Relaxed point defects in BeS (F-43m)

Each is one defect in a periodic cell, named by the atoms that it adds and removes. Nearby atoms may have rearranged, and its site needn't be the most stable one. Unless it was free, the lattice is the bulk crystal's, which may come from another functional.

Pb in place of one Be atom (Be26PbS27, charge +2), loosely relaxed in r2SCAN:
54
Lattice="-7.3036 0 7.3036 0 7.3036 7.3036 -7.3036 7.3036 0" pbc="T T T"
Be -2.516 2.522 0.085
Be -4.786 4.783 0.085
Be -2.486 0.061 2.501
Be -4.863 2.437 2.471
Be -0.065 2.492 2.501
Be -7.238 4.814 2.501
Be -2.439 4.869 2.471
Be -4.817 7.246 2.502
S -3.651 3.653 3.669
S -6.082 6.084 3.666
S -8.525 8.526 3.666
Be -4.783 0.032 4.8
Be -7.266 2.526 4.801
Be -0.036 4.78 4.8
Be -2.52 7.273 4.8
Be -9.715 4.895 4.87
Be -4.86 4.866 4.887
Be -7.303 7.305 4.892
Be -9.746 9.744 4.886
Be -4.89 9.715 4.87
S -6.094 3.657 6.092
S -8.522 6.089 6.084
S -3.647 6.097 6.093
S -10.959 8.512 6.093
S -6.084 8.521 6.084
S -8.512 10.953 6.092
Be -4.814 2.496 7.273
Be -2.489 4.81 7.273
Be -7.308 4.889 7.312
Be -9.724 7.3 7.312
Be -4.882 7.309 7.312
Be -7.298 9.721 7.312
S -8.528 3.67 8.529
S -10.945 6.082 8.528
S -6.09 6.094 8.515
S -8.516 8.516 8.514
S -3.661 8.528 8.528
S -6.078 10.939 8.529
S -10.955 10.956 8.511
S -13.244 8.679 8.699
S -8.665 13.234 8.699
Be -4.877 4.88 9.711
Be -7.303 7.305 9.733
Be -9.729 9.729 9.712
S -10.967 8.533 10.929
S -13.376 10.943 10.929
S -8.533 10.969 10.929
S -10.942 13.38 10.929
S -8.512 6.096 10.968
S -6.094 8.513 10.968
S -8.76 8.773 13.197
S -13.149 13.139 13.197
S -10.954 10.956 13.351
Pb -7.302 7.305 14.497

Pb in place of one Be atom (Be26PbS27), relaxed in r2SCAN:
54
Lattice="-7.3036 0 7.3036 0 7.3036 7.3036 -7.3036 7.3036 0" pbc="T T T"
Be -4.85 4.851 0.013
Pb -0.096 0.108 0.156
S -3.643 3.643 3.627
S -6.085 6.089 3.615
S -8.503 8.502 3.61
Be -7.29 2.478 4.817
Be -2.48 7.292 4.815
Be -9.724 9.724 4.848
Be -4.844 0.006 4.85
Be -0.01 4.845 4.851
Be -9.736 4.872 4.885
Be -4.866 4.865 4.85
Be -7.296 7.297 4.858
Be -4.872 9.74 4.885
S -6.071 3.645 6.073
S -8.509 6.088 6.079
S -3.646 6.072 6.07
S -10.944 8.524 6.072
S -6.087 8.511 6.079
S -8.525 10.944 6.072
Be -7.29 4.865 7.297
Be -9.73 7.306 7.302
Be -4.865 7.29 7.297
Be -7.306 9.731 7.302
Be -12.092 9.801 7.304
Be -9.798 12.095 7.3
S -8.503 3.636 8.5
S -10.95 6.092 8.511
S -6.08 6.081 8.512
S -8.518 8.52 8.517
S -3.636 8.503 8.501
S -10.949 10.954 8.528
S -6.089 10.951 8.51
S -13.038 8.842 8.797
S -8.832 13.049 8.785
Be -9.728 4.861 9.724
Be -7.3 7.3 9.734
Be -4.86 9.728 9.724
Be -12.107 7.315 9.785
Be -9.731 9.737 9.752
Be -14.572 9.796 9.789
Be -7.309 12.113 9.78
Be -12.173 12.173 9.751
Be -9.796 14.571 9.789
S -8.521 6.081 10.941
S -6.08 8.519 10.941
S -10.951 8.514 10.966
S -13.395 10.982 10.985
S -8.505 10.957 10.965
S -10.979 13.392 10.984
S -8.787 8.785 13.077
S -13.226 13.223 13.212
S -10.976 10.979 13.4
Be -9.782 9.782 14.592

Pb in place of one Be atom (Be26PbS27, charge -2), relaxed in r2SCAN:
54
Lattice="-7.3036 0 7.3036 0 7.3036 7.3036 -7.3036 7.3036 0" pbc="T T T"
Pb -7.276 7.318 0.675
S -3.644 3.66 3.613
S -6.09 6.11 3.643
S -8.502 8.51 3.64
Be -9.743 4.865 4.888
Be -4.875 4.888 4.863
Be -7.295 7.311 4.891
Be -9.719 9.734 4.86
S -6.072 3.658 6.057
S -8.514 6.094 6.085
S -3.648 6.09 6.055
S -10.946 8.534 6.056
S -6.078 8.531 6.086
S -8.52 10.964 6.056
Be -2.507 4.801 7.249
Be -4.772 2.53 7.251
Be -7.29 4.873 7.296
Be -9.732 7.319 7.299
Be -4.859 7.304 7.298
Be -7.303 9.751 7.297
S -8.499 3.651 8.49
S -10.952 6.108 8.493
S -6.073 6.088 8.516
S -8.52 8.537 8.517
S -3.637 8.515 8.494
S -10.941 10.972 8.509
S -6.094 10.972 8.494
S -12.901 9.009 8.834
S -8.975 12.941 8.822
Be -7.282 2.464 9.723
Be -9.716 4.883 9.681
Be -12.136 7.334 9.726
Be -7.297 7.311 9.741
Be -2.464 7.285 9.738
Be -4.873 9.741 9.683
Be -7.315 12.154 9.735
Be -9.733 9.753 9.785
Be -12.166 12.173 9.783
S -8.525 6.08 10.914
S -6.068 8.543 10.913
S -10.921 8.509 11.002
S -8.495 10.945 11.005
S -13.405 10.981 11.005
S -10.976 13.414 11.001
Be -7.291 4.893 12.14
Be -9.712 7.317 12.141
Be -4.881 7.309 12.138
Be -7.304 9.729 12.141
Be -12.153 9.759 12.19
S -8.574 8.586 13.206
S -13.319 13.338 13.202
S -10.948 10.964 13.419
Be -9.673 9.689 14.581
Be -12.224 12.24 14.586

Pb in place of one Be atom (Be26PbS27, charge -1, atomic moments summing to 0.3 μB), loosely relaxed in r2SCAN:
54
Lattice="-7.3036 0 7.3036 0 7.3036 7.3036 -7.3036 7.3036 0" pbc="T T T"
Pb -7.352 7.359 0.482
S -3.644 3.65 3.598
S -6.092 6.101 3.596
S -8.502 8.504 3.603
Be -2.416 2.423 4.834
Be -4.871 4.876 4.83
Be -9.739 4.863 4.876
Be -7.297 7.303 4.852
S -6.067 3.652 6.046
S -3.649 6.075 6.045
S -10.942 8.528 6.045
S -8.523 10.951 6.046
S -8.509 6.089 6.065
S -6.083 8.515 6.065
Be -4.779 2.509 7.259
Be -2.507 4.784 7.259
Be -7.287 4.866 7.282
Be -9.731 7.312 7.283
Be -4.862 7.293 7.283
Be -7.305 9.739 7.282
S -8.497 3.642 8.48
S -10.958 6.099 8.481
S -6.074 6.079 8.5
S -8.517 8.525 8.5
S -3.638 8.504 8.482
S -10.948 10.951 8.504
S -6.095 10.967 8.48
S -12.954 8.936 8.808
S -8.939 12.955 8.814
Be -9.725 4.87 9.681
Be -7.296 7.302 9.721
Be -4.868 9.734 9.68
Be -7.263 2.489 9.752
Be -12.102 7.335 9.754
Be -2.489 7.265 9.755
Be -9.729 9.739 9.754
Be -7.326 12.113 9.752
Be -12.167 12.168 9.755
S -8.522 6.075 10.906
S -6.07 8.53 10.906
S -10.921 8.509 10.983
S -8.5 10.932 10.987
S -13.396 10.982 10.99
S -10.982 13.399 10.987
Be -7.301 4.873 12.135
Be -9.734 7.292 12.122
Be -4.867 7.308 12.134
Be -7.286 9.74 12.124
Be -12.161 9.744 12.179
S -8.641 8.643 13.149
S -13.285 13.295 13.187
S -10.953 10.958 13.398
Be -9.713 9.719 14.568
Be -12.19 12.197 14.566

Pb in place of one Be atom (Be26PbS27, charge +1, atomic moments summing to 0.7 μB), relaxed in r2SCAN:
54
Lattice="-7.3036 0 7.3036 0 7.3036 7.3036 -7.3036 7.3036 0" pbc="T T T"
Be -2.491 2.506 0.044
Be -4.802 4.813 0.045
Be -2.475 0.033 2.492
Be -4.86 2.442 2.452
Be -0.026 2.489 2.491
Be -7.267 4.829 2.491
Be -2.432 4.876 2.452
Be -4.818 7.285 2.491
S -3.646 3.659 3.656
S -6.079 6.094 3.655
S -8.517 8.528 3.655
Be -4.794 0.019 4.81
Be -7.282 2.513 4.811
Be -0.011 4.806 4.81
Be -2.499 7.3 4.809
Be -9.721 4.889 4.876
Be -4.859 4.874 4.88
Be -7.298 7.311 4.883
Be -9.737 9.748 4.88
Be -4.876 9.734 4.876
S -6.084 3.657 6.089
S -8.515 6.095 6.085
S -3.64 6.098 6.089
S -10.956 8.524 6.089
S -6.081 8.527 6.085
S -8.512 10.965 6.089
Be -4.812 2.496 7.301
Be -2.48 4.822 7.3
Be -7.3 4.885 7.31
Be -9.727 7.31 7.31
Be -4.869 7.312 7.31
Be -7.296 9.737 7.31
S -8.517 3.664 8.521
S -10.949 6.094 8.522
S -6.083 6.097 8.515
S -8.513 8.526 8.515
S -3.647 8.528 8.522
S -10.95 10.963 8.518
S -6.079 10.958 8.522
S -13.184 8.735 8.737
S -8.717 13.189 8.738
Be -4.87 4.882 9.728
Be -7.298 7.311 9.736
Be -9.727 9.74 9.728
S -10.961 8.533 10.937
S -13.381 10.953 10.938
S -8.519 10.973 10.938
S -10.94 13.392 10.938
S -8.512 6.099 10.959
S -6.084 8.524 10.96
S -8.786 8.804 13.134
S -13.115 13.122 13.136
S -10.95 10.963 13.38
Pb -7.3 7.313 14.521
